Relaxed structures from a DFT study of cyclo[CCH2CH2CHCHCH2CH2CH] adsorbed on Ru(0001)

They can include metastable forms and reference structures, such as a clean host or a free molecule. Learned potentials proposed many of the starting structures, and made any amorphous part.

A slab (C8H11Ru64), relaxed in rev-vdW-DF2 with the first 32 atoms held:
83
Lattice="10.8425 0 0 -5.4212 9.3898 0 0 0 22.5" pbc="T T F"
Ru 0 1.565 6
Ru 2.711 1.565 6
Ru 5.421 1.565 6
Ru 8.132 1.565 6
Ru -1.355 3.912 6
Ru 1.355 3.912 6
Ru 4.066 3.912 6
Ru 6.777 3.912 6
Ru -2.711 6.26 6
Ru 0 6.26 6
Ru 2.711 6.26 6
Ru 5.421 6.26 6
Ru -4.066 8.607 6
Ru -1.355 8.607 6
Ru 1.355 8.607 6
Ru 4.066 8.607 6
Ru 1.355 0.783 8.138
Ru 4.066 0.783 8.138
Ru 6.777 0.783 8.138
Ru 9.487 0.783 8.138
Ru 0 3.13 8.138
Ru 2.711 3.13 8.138
Ru 5.421 3.13 8.138
Ru 8.132 3.13 8.138
Ru -1.355 5.477 8.138
Ru 1.355 5.477 8.138
Ru 4.066 5.477 8.138
Ru 6.777 5.477 8.138
Ru -2.711 7.825 8.138
Ru 0 7.825 8.138
Ru 2.711 7.825 8.138
Ru 5.421 7.825 8.138
Ru 2.724 6.24 10.242
Ru 0.022 1.567 10.271
Ru 2.712 1.552 10.268
Ru 5.442 1.556 10.265
Ru 8.123 1.551 10.268
Ru -1.347 3.907 10.271
Ru 1.364 3.901 10.272
Ru 4.073 3.911 10.265
Ru 6.79 3.903 10.267
Ru -2.703 6.26 10.264
Ru 0.012 6.25 10.269
Ru 5.425 6.256 10.261
Ru -4.06 8.605 10.262
Ru -1.334 8.601 10.281
Ru 1.373 8.616 10.256
Ru 4.071 8.599 10.258
Ru 1.363 0.782 12.325
Ru 0.025 3.147 12.327
Ru 2.684 3.146 12.321
Ru 5.446 3.175 12.347
Ru 8.168 3.191 12.324
Ru 1.369 5.441 12.313
Ru -1.355 5.479 12.319
Ru 4.063 5.497 12.323
Ru 6.79 5.503 12.314
Ru -2.724 7.814 12.323
Ru -0.03 7.775 12.326
Ru 5.44 7.802 12.322
Ru 4.056 0.743 12.369
Ru 9.502 0.791 12.354
Ru 2.722 7.815 12.362
Ru 6.775 0.829 12.712
C 2.129 8.692 14.097
H 9.451 0.366 14.16
H 4.092 1.1 14.231
H 5.281 3.051 14.203
C 8.295 0.503 14.326
C 5.234 0.884 14.347
C 5.993 2.12 14.308
H 0.544 7.316 14.565
H 7.561 3.413 14.939
C 1.071 8.173 15.048
C 7.063 2.501 15.32
C 0.018 9.228 15.44
C 8.119 1.409 15.544
H -0.941 8.721 15.63
H 9.082 1.885 15.779
H 1.557 7.728 15.939
H 6.587 2.793 16.277
H 5.719 0.351 16.376
H 7.859 0.779 16.411

A slab (C8H11Ru64), relaxed in rev-vdW-DF2 with the first 32 atoms held:
83
Lattice="10.8425 0 0 -5.4212 9.3898 0 0 0 22.5" pbc="T T F"
Ru 0 1.565 6
Ru 2.711 1.565 6
Ru 5.421 1.565 6
Ru 8.132 1.565 6
Ru -1.355 3.912 6
Ru 1.355 3.912 6
Ru 4.066 3.912 6
Ru 6.777 3.912 6
Ru -2.711 6.26 6
Ru 0 6.26 6
Ru 2.711 6.26 6
Ru 5.421 6.26 6
Ru -4.066 8.607 6
Ru -1.355 8.607 6
Ru 1.355 8.607 6
Ru 4.066 8.607 6
Ru 1.355 0.783 8.138
Ru 4.066 0.783 8.138
Ru 6.777 0.783 8.138
Ru 9.487 0.783 8.138
Ru 0 3.13 8.138
Ru 2.711 3.13 8.138
Ru 5.421 3.13 8.138
Ru 8.132 3.13 8.138
Ru -1.355 5.477 8.138
Ru 1.355 5.477 8.138
Ru 4.066 5.477 8.138
Ru 6.777 5.477 8.138
Ru -2.711 7.825 8.138
Ru 0 7.825 8.138
Ru 2.711 7.825 8.138
Ru 5.421 7.825 8.138
Ru 5.425 1.578 10.245
Ru -2.708 6.261 10.249
Ru 0.006 1.561 10.265
Ru 2.719 1.563 10.273
Ru 8.129 1.563 10.27
Ru -1.351 3.906 10.262
Ru 1.357 3.907 10.281
Ru 4.086 3.9 10.281
Ru 6.776 3.91 10.268
Ru 0.017 6.259 10.275
Ru 2.704 6.262 10.271
Ru 5.432 6.255 10.256
Ru -4.058 8.603 10.263
Ru -1.354 8.594 10.262
Ru 1.36 8.594 10.265
Ru 4.072 8.603 10.263
Ru 4.078 0.748 12.329
Ru 1.336 0.767 12.326
Ru 6.799 0.753 12.328
Ru 9.513 0.776 12.324
Ru -0.011 3.117 12.325
Ru -1.336 5.488 12.316
Ru 1.344 5.484 12.332
Ru 4.03 5.526 12.315
Ru -2.728 7.802 12.327
Ru -0.006 7.791 12.323
Ru 2.706 7.824 12.32
Ru 5.425 7.844 12.322
Ru 8.145 3.103 12.384
Ru 2.683 3.154 12.36
Ru 6.775 5.479 12.374
Ru 5.341 3.163 12.628
C 6.443 4.374 14.05
H 4.243 0.856 14.194
C 4.946 1.791 14.249
H 6.725 0.55 14.375
H 3.043 2.77 14.378
C 7.561 3.49 14.428
C 4.151 2.987 14.456
H 5.048 5.892 14.71
H 8.438 4.056 14.802
C 6.192 1.344 14.994
C 5.539 4.989 15.12
C 7.24 2.375 15.422
C 4.443 4.002 15.55
H 8.166 1.825 15.658
H 3.519 4.55 15.789
H 5.889 0.739 15.874
H 6.152 5.332 15.976
H 6.915 2.845 16.371
H 4.734 3.455 16.465

A slab (C8H11Ru64), relaxed in rev-vdW-DF2 with the first 32 atoms held:
83
Lattice="10.8425 0 0 -5.4212 9.3898 0 0 0 22.5" pbc="T T F"
Ru 0 1.565 6
Ru 2.711 1.565 6
Ru 5.421 1.565 6
Ru 8.132 1.565 6
Ru -1.355 3.912 6
Ru 1.355 3.912 6
Ru 4.066 3.912 6
Ru 6.777 3.912 6
Ru -2.711 6.26 6
Ru 0 6.26 6
Ru 2.711 6.26 6
Ru 5.421 6.26 6
Ru -4.066 8.607 6
Ru -1.355 8.607 6
Ru 1.355 8.607 6
Ru 4.066 8.607 6
Ru 1.355 0.783 8.138
Ru 4.066 0.783 8.138
Ru 6.777 0.783 8.138
Ru 9.487 0.783 8.138
Ru 0 3.13 8.138
Ru 2.711 3.13 8.138
Ru 5.421 3.13 8.138
Ru 8.132 3.13 8.138
Ru -1.355 5.477 8.138
Ru 1.355 5.477 8.138
Ru 4.066 5.477 8.138
Ru 6.777 5.477 8.138
Ru -2.711 7.825 8.138
Ru 0 7.825 8.138
Ru 2.711 7.825 8.138
Ru 5.421 7.825 8.138
Ru 0.007 1.573 10.268
Ru 2.719 1.578 10.262
Ru 5.431 1.563 10.263
Ru 8.144 1.566 10.271
Ru -1.339 3.894 10.256
Ru 1.353 3.906 10.258
Ru 4.075 3.908 10.26
Ru 6.779 3.904 10.277
Ru 0.011 6.248 10.27
Ru -2.704 6.262 10.264
Ru 2.712 6.254 10.286
Ru 5.427 6.259 10.276
Ru -4.06 8.59 10.264
Ru -1.345 8.604 10.264
Ru 1.368 8.602 10.259
Ru 4.064 8.601 10.282
Ru 1.389 0.739 12.318
Ru 4.109 0.771 12.306
Ru 6.76 0.765 12.323
Ru 5.425 3.122 12.323
Ru 8.112 3.18 12.338
Ru -1.389 5.513 12.301
Ru 4.097 5.49 12.325
Ru 6.769 5.486 12.32
Ru -2.693 7.793 12.312
Ru 0.002 7.848 12.319
Ru 2.71 7.817 12.329
Ru 5.417 7.801 12.326
Ru 9.488 0.75 12.367
Ru 2.747 3.108 12.408
Ru 1.347 5.503 12.384
Ru -0.064 3.051 12.608
C 1.372 3.723 13.932
H 1.818 0.513 14.165
H 9.28 1.251 14.303
H 0.771 5.867 14.309
C -0.695 1.986 14.407
C -1.199 3.358 14.405
H 8.517 3.425 14.402
C 2.292 2.735 14.473
C 0.858 4.849 14.816
C 1.754 1.389 14.913
H 3.043 3.14 15.169
H -1.234 5.347 15.243
C -0.579 4.459 15.272
C 0.312 1.458 15.416
H -0.005 0.446 15.719
H 2.419 0.968 15.688
H 1.543 5.028 15.662
H 0.29 2.087 16.325
H -0.547 4.126 16.327

A slab (C8H11Ru64), relaxed in rev-vdW-DF2 with the first 32 atoms held:
83
Lattice="10.8425 0 0 -5.4212 9.3898 0 0 0 22.5" pbc="T T F"
Ru 0 1.565 6
Ru 2.711 1.565 6
Ru 5.421 1.565 6
Ru 8.132 1.565 6
Ru -1.355 3.912 6
Ru 1.355 3.912 6
Ru 4.066 3.912 6
Ru 6.777 3.912 6
Ru -2.711 6.26 6
Ru 0 6.26 6
Ru 2.711 6.26 6
Ru 5.421 6.26 6
Ru -4.066 8.607 6
Ru -1.355 8.607 6
Ru 1.355 8.607 6
Ru 4.066 8.607 6
Ru 1.355 0.783 8.138
Ru 4.066 0.783 8.138
Ru 6.777 0.783 8.138
Ru 9.487 0.783 8.138
Ru 0 3.13 8.138
Ru 2.711 3.13 8.138
Ru 5.421 3.13 8.138
Ru 8.132 3.13 8.138
Ru -1.355 5.477 8.138
Ru 1.355 5.477 8.138
Ru 4.066 5.477 8.138
Ru 6.777 5.477 8.138
Ru -2.711 7.825 8.138
Ru 0 7.825 8.138
Ru 2.711 7.825 8.138
Ru 5.421 7.825 8.138
Ru 0.006 1.565 10.258
Ru 2.722 1.559 10.276
Ru 5.416 1.566 10.265
Ru 8.156 1.555 10.259
Ru -1.345 3.911 10.263
Ru 1.356 3.905 10.275
Ru 4.078 3.905 10.263
Ru 6.786 3.911 10.264
Ru -2.701 6.261 10.258
Ru 0.014 6.261 10.272
Ru 2.71 6.273 10.255
Ru 5.423 6.264 10.275
Ru -4.063 8.6 10.287
Ru -1.353 8.599 10.283
Ru 1.375 8.599 10.268
Ru 4.064 8.599 10.26
Ru 1.383 0.8 12.323
Ru 4.046 0.787 12.328
Ru 6.766 0.832 12.318
Ru 0 3.132 12.325
Ru 2.718 3.112 12.32
Ru 5.409 3.153 12.312
Ru 8.148 3.172 12.306
Ru 1.39 5.429 12.337
Ru 4.077 5.421 12.301
Ru -1.375 5.471 12.323
Ru 6.797 5.468 12.319
Ru -2.712 7.821 12.328
Ru 9.492 0.824 12.405
Ru -0.019 7.835 12.367
Ru 5.444 7.801 12.386
Ru 2.618 7.802 12.61
C 3.926 8.706 13.929
H 6.801 1.316 14.168
H 5.48 7.112 14.311
H 0.312 7.415 14.311
H 1.809 5.662 14.405
C 2.317 6.668 14.409
C 1.383 7.793 14.411
C 8.958 0.61 14.469
C 4.64 7.696 14.817
C 7.526 0.822 14.916
H 9.689 1.056 15.162
H 4.02 5.636 15.238
C 3.583 6.649 15.272
C 1.438 8.931 15.419
H 7.499 1.609 15.691
H 5.138 8.201 15.662
H 0.406 9.168 15.725
H 3.314 6.841 16.329
H 1.972 8.594 16.328

A slab (C8H11Ru64), relaxed in rev-vdW-DF2 with the first 32 atoms held:
83
Lattice="10.8425 0 0 -5.4212 9.3898 0 0 0 22.5" pbc="T T F"
Ru 0 1.565 6
Ru 2.711 1.565 6
Ru 5.421 1.565 6
Ru 8.132 1.565 6
Ru -1.355 3.912 6
Ru 1.355 3.912 6
Ru 4.066 3.912 6
Ru 6.777 3.912 6
Ru -2.711 6.26 6
Ru 0 6.26 6
Ru 2.711 6.26 6
Ru 5.421 6.26 6
Ru -4.066 8.607 6
Ru -1.355 8.607 6
Ru 1.355 8.607 6
Ru 4.066 8.607 6
Ru 1.355 0.783 8.138
Ru 4.066 0.783 8.138
Ru 6.777 0.783 8.138
Ru 9.487 0.783 8.138
Ru 0 3.13 8.138
Ru 2.711 3.13 8.138
Ru 5.421 3.13 8.138
Ru 8.132 3.13 8.138
Ru -1.355 5.477 8.138
Ru 1.355 5.477 8.138
Ru 4.066 5.477 8.138
Ru 6.777 5.477 8.138
Ru -2.711 7.825 8.138
Ru 0 7.825 8.138
Ru 2.711 7.825 8.138
Ru 5.421 7.825 8.138
Ru 6.772 3.905 10.242
Ru 8.133 1.548 10.262
Ru 0.01 1.57 10.272
Ru 2.725 1.564 10.266
Ru 5.418 1.567 10.256
Ru -1.346 3.915 10.262
Ru 1.358 3.911 10.27
Ru 4.083 3.898 10.272
Ru -0.004 6.246 10.277
Ru -2.69 6.263 10.26
Ru 2.711 6.259 10.284
Ru 5.432 6.256 10.257
Ru -4.058 8.611 10.273
Ru -1.349 8.61 10.274
Ru 1.359 8.597 10.286
Ru 4.074 8.607 10.271
Ru 6.765 0.746 12.319
Ru 1.352 0.809 12.328
Ru 4.09 0.822 12.339
Ru 9.503 0.765 12.32
Ru 0.026 3.122 12.322
Ru 2.721 3.121 12.335
Ru 8.151 3.101 12.32
Ru 1.381 5.474 12.326
Ru 4.058 5.511 12.331
Ru 6.765 5.504 12.336
Ru 0.025 7.833 12.326
Ru 2.718 7.836 12.333
Ru -2.724 7.85 12.336
Ru 5.396 7.851 12.311
Ru 5.42 3.137 12.437
Ru -1.344 5.495 12.491
C 6.526 4.065 13.976
H 8.092 2.437 14.076
H -3.154 7.914 14.318
C 6.089 5.376 14.385
H 4.979 5.487 14.437
C -1.547 6.409 14.531
H -0.69 7.098 14.63
C 7.628 3.314 14.694
C -1.197 5.035 14.671
H -0.123 4.87 14.82
C -2.816 7.08 15.019
H 7.113 2.649 15.417
C -2.029 3.993 15.403
C 6.758 6.296 15.406
H -1.345 3.169 15.667
H 6.011 7.065 15.666
H -2.525 7.687 15.901
H 6.944 5.742 16.342
H -2.368 4.416 16.364
